Relaxed crystal structures

Ag8MnSb7S8 (P1), relaxed in r2SCAN+rVV10:
{"group": "P1", "cell": {"a": 7.018, "b": 13.054, "c": 7.027, "alpha": 104.47, "beta": 73.34, "gamma": 80.49}, "sites": [["Ag", "1a", 0.0198, 0.1783, 0.9481], ["Ag", "1a", 0.3783, 0.757, 0.3407], ["Ag", "1a", 1.0785, 0.2971, 0.4208], ["Ag", "1a", 0.7172, 0.6907, 0.943], ["Ag", "1a", 0.4829, 0.1891, 0.471], ["Ag", "1a", 1.0249, 0.7999, 0.0531], ["Ag", "1a", 0.6212, 0.2364, -0.1309], ["Ag", "1a", 0.0951, 0.6858, 0.6067], ["Mn", "1a", 0.555, -0.0802, 0.66], ["Sb", "1a", 0.9165, 1.0022, 0.7146], ["Sb", "1a", 0.7982, 0.5142, 0.4641], ["Sb", "1a", 0.8892, 0.5147, 0.037], ["Sb", "1a", 0.5059, 0.0138, 0.1196], ["Sb", "1a", 0.098, 0.9879, 0.2823], ["Sb", "1a", 0.3262, 0.4637, 0.9358], ["Sb", "1a", 0.3769, 0.5036, 0.5444], ["S", "1a", 0.9008, 0.3351, 0.8206], ["S", "1a", 0.7439, 0.7208, 0.5902], ["S", "1a", 0.8905, 0.1639, 0.3108], ["S", "1a", 0.6463, 0.8712, 0.26], ["S", "1a", 0.4191, 0.3287, 0.2922], ["S", "1a", 0.331, 0.6584, 0.0218], ["S", "1a", 0.4109, 0.1154, 0.7649], ["S", "1a", 0.213, 0.8643, 0.7191]]}

AgSbS (Pnma), no spin, relaxed in r2SCAN+rVV10:
{"group": "Pnma", "cell": {"a": 12.36, "b": 4.2, "c": 6.147}, "sites": [["Ag", "4c", 0.1777, 0.25, 0.0319], ["Sb", "4c", 0.0151, 0.25, 0.3432], ["S", "4c", 0.3324, 0.25, 0.303]]}

Ag8RuSb7S8 (P1), relaxed in r2SCAN+rVV10:
{"group": "P1", "cell": {"a": 7.308, "b": 12.582, "c": 7.288, "alpha": 100, "beta": 69.35, "gamma": 80.7}, "sites": [["Ag", "1a", 0.0198, 0.1783, 0.9481], ["Ag", "1a", 0.4648, 0.8085, 0.5577], ["Ag", "1a", 0.8803, 0.2461, 0.628], ["Ag", "1a", 0.4593, 0.6629, 1.0581], ["Ag", "1a", 0.4971, 0.1808, 0.4197], ["Ag", "1a", 0.9678, 0.7976, 0.0165], ["Ag", "1a", 0.3184, 0.2817, 0.1023], ["Ag", "1a", -0.0332, 0.6971, 0.5965], ["Ru", "1a", 0.9265, 0.0224, 0.6789], ["Sb", "1a", 0.591, 0.9695, 0.7602], ["Sb", "1a", 0.6515, 0.4627, 0.513], ["Sb", "1a", 0.7151, 0.4905, 0.1124], ["Sb", "1a", 0.4314, 0.003, 0.1942], ["Sb", "1a", 0.0356, 0.9609, 0.2935], ["Sb", "1a", 0.1396, 0.4707, 1.009], ["Sb", "1a", 0.2241, 0.5135, 0.6176], ["S", "1a", 0.6958, 0.2989, 0.9927], ["S", "1a", 0.6228, 0.6546, 0.6771], ["S", "1a", 0.8734, 0.1501, 0.3103], ["S", "1a", 0.591, 0.818, 0.1968], ["S", "1a", 0.1891, 0.3306, 0.4762], ["S", "1a", 0.0952, 0.6603, 0.1923], ["S", "1a", 0.3787, 0.1478, 0.7798], ["S", "1a", 0.0849, 0.8661, 0.7083]]}

Ag7NiSb8S8 (P1), relaxed in r2SCAN+rVV10:
{"group": "P1", "cell": {"a": 7.31, "b": 12.778, "c": 7.324, "alpha": 98.79, "beta": 68.98, "gamma": 81.33}, "sites": [["Ni", "1a", 0.0314, 0.1837, 0.9258], ["Ag", "1a", 0.4626, 0.8187, 0.5808], ["Ag", "1a", 0.9392, 0.3116, 0.5252], ["Ag", "1a", 0.5934, 0.6777, 0.956], ["Ag", "1a", 0.5485, 0.1851, 0.4466], ["Ag", "1a", 0.9669, 0.8217, 0.0709], ["Ag", "1a", 0.4385, 0.3138, 0.023], ["Ag", "1a", 0.0894, 0.692, 0.455], ["Sb", "1a", 0.9661, 0.0347, 0.6989], ["Sb", "1a", 0.5743, 0.9873, 0.7748], ["Sb", "1a", 0.7078, 0.4842, 0.459], ["Sb", "1a", 0.7884, 0.5047, 0.0544], ["Sb", "1a", 0.472, 0.017, 0.1967], ["Sb", "1a", 0.0725, 0.9898, 0.2692], ["Sb", "1a", 0.211, 0.4841, 0.9505], ["Sb", "1a", 0.2857, 0.5179, 0.5555], ["S", "1a", 0.8137, 0.3145, 0.8962], ["S", "1a", 0.7231, 0.6682, 0.5865], ["S", "1a", 0.9199, 0.1705, 0.2499], ["S", "1a", 0.5983, 0.8321, 0.2103], ["S", "1a", 0.3034, 0.3327, 0.3975], ["S", "1a", 0.2194, 0.6686, 0.083], ["S", "1a", 0.3663, 0.1649, 0.8063], ["S", "1a", 0.0909, 0.8473, 0.7094]]}

Ag8FeSb7S8 (Cm), relaxed in r2SCAN+rVV10:
{"group": "Cm", "cell": {"a": 12.317, "b": 8.354, "c": 13.352, "beta": 115.69}, "sites": [["Ag", "2a", 0, 0, 0], ["Ag", "2a", 0.0279, 0, 0.518], ["Ag", "2a", 0.4931, 0, 0.0327], ["Ag", "2a", 0.532, 0, 0.4753], ["Ag", "4b", 0.171, 0.2551, 0.8657], ["Ag", "4b", 0.2097, 0.2381, 0.3675], ["Fe", "2a", 0.4203, 0, 0.1965], ["Sb", "2a", 0.2657, 0, 0.6841], ["Sb", "2a", 0.7643, 0, 0.6612], ["Sb", "2a", 0.9192, 0, 0.1674], ["Sb", "4b", 0.2868, 0.2374, 0.2012], ["Sb", "4b", 0.4373, 0.2478, 0.7031], ["S", "2a", 0.0823, 0, 0.3545], ["S", "2a", 0.2858, 0, 0.874], ["S", "2a", 0.6015, 0, 0.3239], ["S", "2a", 0.7823, 0, 0.8501], ["S", "4b", 0.1104, 0.2582, 0.0244], ["S", "4b", 0.4244, 0.2384, 0.5167]]}

Ag8MoSb7S8 (P1), relaxed in r2SCAN+rVV10:
{"group": "P1", "cell": {"a": 6.66, "b": 13.335, "c": 7.004, "alpha": 101.35, "beta": 75.43, "gamma": 81.17}, "sites": [["Ag", "1a", 0.0198, 0.1783, 0.9481], ["Ag", "1a", 0.7718, 0.7127, 0.4439], ["Ag", "1a", 1, 0.3113, 0.4191], ["Ag", "1a", 0.5436, 0.732, 1.1398], ["Ag", "1a", 0.5936, 0.2493, 0.6406], ["Ag", "1a", 0.9884, 0.851, 0.0377], ["Ag", "1a", 0.5695, 0.2838, 0.0937], ["Ag", "1a", 0.2102, 0.7137, 0.4935], ["Mo", "1a", 0.6183, -0.0753, 0.6963], ["Sb", "1a", 0.9867, 1.0044, 0.6737], ["Sb", "1a", 0.7877, 0.5059, 0.427], ["Sb", "1a", 0.802, 0.5136, 0.0229], ["Sb", "1a", 0.5438, 0.0615, 0.0837], ["Sb", "1a", 0.1709, 0.9863, 0.2549], ["Sb", "1a", 0.2529, 0.4986, 0.979], ["Sb", "1a", 0.3451, 0.5209, 0.5691], ["S", "1a", 0.847, 0.3262, 0.8326], ["S", "1a", 0.7443, 0.7867, 0.816], ["S", "1a", 0.9055, 0.1428, 0.2958], ["S", "1a", 0.6594, 0.8854, 0.3404], ["S", "1a", 0.3614, 0.3319, 0.4514], ["S", "1a", 0.1896, 0.687, 0.1359], ["S", "1a", 0.4286, 0.1089, 0.7917], ["S", "1a", 0.2557, 0.8692, 0.7276]]}

Ag7CoSb8S8 (P1), relaxed in r2SCAN+rVV10:
{"group": "P1", "cell": {"a": 7.279, "b": 13.008, "c": 7.278, "alpha": 100.38, "beta": 69.74, "gamma": 80.44}, "sites": [["Co", "1a", -0.0121, 0.1867, 0.9658], ["Ag", "1a", 0.437, 0.8159, 0.6078], ["Ag", "1a", 0.9602, 0.3149, 0.4962], ["Ag", "1a", 0.5939, 0.6828, 0.9582], ["Ag", "1a", 0.5101, 0.187, 0.4925], ["Ag", "1a", 0.9446, 0.8166, 0.1102], ["Ag", "1a", 0.4578, 0.3127, 0.0013], ["Ag", "1a", 0.0864, 0.696, 0.4655], ["Sb", "1a", 0.9306, 0.0308, 0.7447], ["Sb", "1a", 0.5403, 0.9869, 0.8112], ["Sb", "1a", 0.7141, 0.486, 0.4504], ["Sb", "1a", 0.7954, 0.5071, 0.0459], ["Sb", "1a", 0.4403, 0.017, 0.2363], ["Sb", "1a", 0.0436, 0.9873, 0.3129], ["Sb", "1a", 0.2195, 0.4844, 0.9456], ["Sb", "1a", 0.289, 0.5175, 0.5519], ["S", "1a", 0.8266, 0.3183, 0.8764], ["S", "1a", 0.721, 0.6691, 0.5879], ["S", "1a", 0.8844, 0.1636, 0.2853], ["S", "1a", 0.5752, 0.8328, 0.2386], ["S", "1a", 0.3192, 0.3322, 0.3843], ["S", "1a", 0.2222, 0.6671, 0.0907], ["S", "1a", 0.332, 0.164, 0.8405], ["S", "1a", 0.0649, 0.8454, 0.7481]]}

Ag8CrSb7S8 (P1), relaxed in r2SCAN+rVV10:
{"group": "P1", "cell": {"a": 7.614, "b": 12.158, "c": 6.858, "alpha": 97.17, "beta": 68.98, "gamma": 83.29}, "sites": [["Ag", "1a", 0.0198, 0.1783, 0.9481], ["Ag", "1a", 0.363, 0.785, 0.6636], ["Ag", "1a", 0.8783, 0.2695, 0.5706], ["Ag", "1a", 0.3246, 0.6786, 1.0579], ["Ag", "1a", 0.4939, 0.1636, 0.3798], ["Ag", "1a", 0.7843, 0.773, 0.1319], ["Ag", "1a", 0.4332, 0.2969, 0.038], ["Ag", "1a", -0.0528, 0.696, 0.6801], ["Cr", "1a", 0.993, -0.0613, 0.2525], ["Sb", "1a", 0.5355, 0.9688, 0.7729], ["Sb", "1a", 0.6654, 0.4638, 0.4899], ["Sb", "1a", 0.8091, 0.5318, 0.0866], ["Sb", "1a", 0.334, -0.0028, 0.2242], ["Sb", "1a", -0.0852, 1.0216, 0.6791], ["Sb", "1a", 0.2122, 0.4815, 0.9769], ["Sb", "1a", 0.264, 0.5086, 0.5537], ["S", "1a", 0.7649, 0.3396, 0.9649], ["S", "1a", 0.6117, 0.6459, 0.7257], ["S", "1a", 0.8441, 0.1233, 0.3041], ["S", "1a", 0.4443, 0.8097, 0.2785], ["S", "1a", 0.2191, 0.322, 0.4281], ["S", "1a", 0.0066, 0.7525, 0.3189], ["S", "1a", 0.3721, 0.1557, 0.7854], ["S", "1a", 0.0186, 0.875, 0.8798]]}
